Relaxed surfaces of Sb5Ni2Sc2Mn2Cu2Mg (R3m)

Miller indices refer to the conventional cell with roughly a = 4.3 Å, c = 52.2 Å. A slab's termination, or an adsorbate's site, needn't be the most stable one. Unless it was free, the lattice is the bulk crystal's, which may come from another functional.

A (0001) slab (2 Cu, 1 Mg, 2 Mn, 2 Ni, 5 Sb and 2 Sc atoms, net moment 7.5 μB), relaxed in RPBE with the first 8 atoms held:
14
Lattice="4.3406 0 0 -2.1703 3.7591 0 0 0 30.7481" pbc="T T F"
Sb 2.17 1.253 11.052
Ni 0 2.506 11.843
Sc 0 0 12.885
Sb 0 2.506 14.53
Sc 2.17 1.253 16.137
Sb 0 0 17.981
Ni 2.17 1.253 18.813
Mn 0 2.506 19.621
Sb 0 0 7.549
Cu 2.17 1.253 8.379
Mn 0 2.506 9.254
Sb 2.17 1.253 21.441
Cu 0 2.506 22.287
Mg 0 0 23.31

A (0001) slab (6 Cu, 3 Mg, 6 Mn, 6 Ni, 15 Sb and 6 Sc atoms, net moment 22.4 μB), relaxed in RPBE with the first 33 atoms held:
42
Lattice="0 7.5181 0 -6.5109 3.7591 0 0 0 30.7481" pbc="T T F"
Sb 0 0 6.299
Sb -2.17 3.759 6.299
Sb -4.341 7.518 6.299
Cu -2.17 1.253 7.129
Cu -4.341 5.012 7.129
Cu 0 5.012 7.129
Mn -4.341 2.506 8.004
Mn 0 2.506 8.004
Mn -2.17 6.265 8.004
Sb -2.17 1.253 9.802
Sb -4.341 5.012 9.802
Sb 0 5.012 9.802
Ni -4.341 2.506 10.593
Ni 0 2.506 10.593
Ni -2.17 6.265 10.593
Sc 0 0 11.635
Sc -2.17 3.759 11.635
Sc -4.341 7.518 11.635
Sb -4.341 2.506 13.28
Sb 0 2.506 13.28
Sb -2.17 6.265 13.28
Sc -2.17 1.253 14.887
Sc -4.341 5.012 14.887
Sc 0 5.012 14.887
Sb 0 0 16.731
Sb -2.17 3.759 16.731
Sb -4.341 7.518 16.731
Ni -2.17 1.253 17.563
Ni -4.341 5.012 17.563
Ni 0 5.012 17.563
Mn -4.341 2.506 18.371
Mn 0 2.506 18.371
Mn -2.17 6.265 18.371
Sb -2.17 1.253 20.186
Sb -4.341 5.012 20.186
Sb 0 5.012 20.186
Cu -4.341 2.506 21.031
Cu 0 2.506 21.03
Cu -2.17 6.265 21.031
Mg 0 0 22.057
Mg -2.17 3.759 22.057
Mg -4.341 7.518 22.057
